Relaxed surfaces of SiSnSe4 (I-4)

Miller indices refer to the conventional cell with roughly a = 5.8 Å, c = 9.9 Å. A slab's termination, or an adsorbate's site, needn't be the most stable one. Unless it was free, the lattice is the bulk crystal's, which may come from another functional.

A (110) slab (32 Se, 8 Si and 8 Sn atoms), relaxed in r2SCAN+rVV10:
48
Lattice="8.3 0 0 0 9.8305 0 0 0 30.8801" pbc="T T F"
Se 0.363 8.451 7.499
Se 5.407 2.742 7.825
Se 2.653 5.17 8.154
Sn 2.862 7.825 8.368
Se 1.974 1.372 9.018
Se 6.238 6.126 9.019
Si 0.038 0.156 9.124
Si 4.6 4.504 9.129
Se 6.293 1.2 9.46
Sn 6.28 7.441 11.209
Se 0.025 8.984 11.2
Sn 2.165 2.6 11.258
Se 4.347 3.923 11.314
Se 8.255 3.878 11.378
Se 4.034 8.672 11.458
Se 1.959 6.201 13.229
Se 6.126 1.202 13.264
Si 0.024 5.012 13.345
Si 4.156 0.075 13.389
Se 2.205 1.241 13.437
Se 6.381 6.19 13.438
Se 0.125 3.848 15.298
Sn 6.227 2.547 15.432
Sn 2.073 7.463 15.448
Se 4.26 8.777 15.359
Se 4.04 3.862 15.521
Se 8.175 8.763 15.582
Se 1.919 1.275 17.442
Se 6.095 6.156 17.443
Si 8.276 0.097 17.535
Si 4.144 4.99 17.491
Se 2.174 6.117 17.616
Se 6.341 1.286 17.651
Se 4.266 3.756 19.422
Se 0.045 8.793 19.502
Sn 6.135 7.516 19.622
Se 3.953 8.838 19.566
Sn 2.02 2.525 19.671
Se 8.275 4.069 19.68
Se 2.007 6.115 21.42
Si 8.262 5.071 21.756
Si 3.7 9.419 21.751
Se 2.062 1.21 21.861
Se 6.326 6.288 21.862
Sn 5.438 2.909 22.512
Se 5.647 0.255 22.726
Se 2.893 7.658 23.055
Se 7.937 3.536 23.381

A (110) slab (16 Se, 4 Si and 4 Sn atoms), relaxed in r2SCAN+rVV10 with the first 10 atoms held:
24
Lattice="6.4329 0 0 -1.0784 6.3419 0 0 0 30.7577" pbc="T T F"
Se 3.484 2.326 11.412
Se 3.05 5.412 13.24
Si 2.677 3.171 13.365
Se 0.53 2.428 13.49
Se 3.645 2.517 15.318
Sn 3.216 0 15.44
Se -0.272 5.497 15.562
Se 0.372 2.241 17.39
Si 0 0 17.515
Se 3.207 5.599 17.64
Se -0.101 5.685 7.32
Sn 2.935 1.097 7.847
Se 0.215 2.211 9.06
Se 3.096 5.509 9.13
Si 5.215 6.264 9.181
Se -0.199 5.732 11.173
Sn -0.542 3.226 11.312
Se -0.142 5.677 19.48
Sn 5.849 3.164 19.578
Se 3.462 2.268 19.679
Si 2.559 3.429 21.399
Se 2.86 5.646 21.654
Se 0.548 2.474 21.761
Se 3.688 3.958 23.247

A (101) slab (24 Se, 6 Si and 6 Sn atoms), relaxed in r2SCAN+rVV10 with the first 14 atoms held:
36
Lattice="6.4329 0 0 -1.0784 10.4456 0 0 0 29.3978" pbc="T T F"
Se 0.11 1.59 12.179
Se 2.788 6.813 12.179
Se 3.226 3.096 13.218
Se -0.53 8.319 13.218
Si 1.078 2.745 13.884
Si 3.756 7.968 13.884
Se 0.272 4.809 14.398
Se 2.949 10.032 14.398
Sn 4.295 4.394 15.144
Sn 0.539 9.616 15.144
Se 0.706 1.483 15.741
Se 3.383 6.706 15.741
Se 3.866 2.963 17.219
Se 0.11 8.185 17.219
Se 2.074 9.626 7.756
Se 5.758 1.479 8.201
Se 1.932 6.186 8.687
Se 2.764 3.048 8.924
Si 3.677 0.955 9.026
Se 5.467 8.483 9.21
Si -0.046 6.52 9.531
Sn 0.46 2.845 10.002
Sn 2.943 8.365 9.993
Se 5.386 4.913 10.618
Se 3.552 0.18 11.142
Se 3.166 9.883 17.907
Se 0.72 4.511 18.229
Si 5.02 4.126 18.84
Si 1.142 9.445 18.784
Se 1.254 0.922 19.522
Se 4.108 6.076 19.477
Sn 5.207 0.425 20.016
Sn 1.837 5.172 20.545
Se 4.586 2.81 20.714
Se 1.317 8.142 20.734
Se 3.094 9.285 21.826

A (100) slab (20 Se, 5 Si and 5 Sn atoms), relaxed in r2SCAN+rVV10 with the first 14 atoms held:
30
Lattice="5.869 0 0 0 9.8305 0 0 0 29.1293" pbc="T T F"
Si 0 0 11.717
Sn 2.935 2.458 11.717
Se 4.4 8.669 13.009
Se 1.292 1.161 13.186
Se 1.642 6.077 13.182
Se 4.404 3.754 13.359
Si 2.935 4.915 14.651
Sn 0 7.373 14.651
Se 1.465 3.754 15.944
Se 4.577 1.161 16.117
Se 4.227 6.077 16.12
Se 1.469 8.669 16.293
Si 0 0 17.586
Sn 2.935 2.458 17.586
Se 2.218 6.476 7.518
Se 3.779 8.243 7.488
Se 5.116 4.571 7.628
Sn 5.717 7.075 8.886
Si 3.435 4.959 9.048
Se 1.732 3.609 9.727
Se 4.59 1.18 10.269
Se 1.363 8.723 10.29
Se 4.25 6.117 10.767
Se 4.516 8.639 18.928
Se 1.286 1.186 19.058
Se 1.349 5.896 19.1
Se 4.411 3.682 19.334
Si 3.224 5.413 20.072
Sn 0.368 7.817 20.796
Se 4.104 6.33 21.839

A (114) slab (24 Se, 6 Si and 6 Sn atoms), relaxed in r2SCAN+rVV10 with the first 16 atoms held:
36
Lattice="8.3 0 0 4.15 9.6463 0 0 0 27.9106" pbc="T T F"
Se 2.197 0.954 11.369
Sn 6.225 8.047 11.375
Se 6.103 0.739 11.497
Se 8.175 3.921 12.312
Si 4.15 1.438 12.432
Se 4.275 3.71 12.437
Sn 2.075 4.476 13.49
Se 10.497 7.03 13.484
Se 6.103 6.814 13.611
Se 4.025 0.35 14.427
Si 4.15 7.514 14.547
Se 0.125 0.139 14.551
Sn 6.225 0.905 15.604
Se 6.347 3.459 15.599
Se 1.953 3.244 15.726
Se 4.025 6.425 16.541
Se 12.201 9.11 6.941
Se 5.852 7.641 7.198
Se 10.607 5.86 7.609
Si 3.934 7.309 8.303
Se 6.454 4.364 9.267
Se 2.038 4.456 9.504
Sn 7.666 2.002 9.819
Si 8.274 5.128 10.316
Se 8.439 7.386 10.351
Se 3.897 7.398 10.534
Se 8.397 6.22 16.265
Si 8.299 3.972 16.695
Se 2.21 0.132 17.133
Sn 6.346 7.18 17.443
Se 10.132 9.293 17.864
Si 8.027 9.637 18.754
Se 8.346 3.483 18.86
Sn 0.932 1.006 19.553
Se 7.31 7.656 19.787
Se 3.542 1.778 20
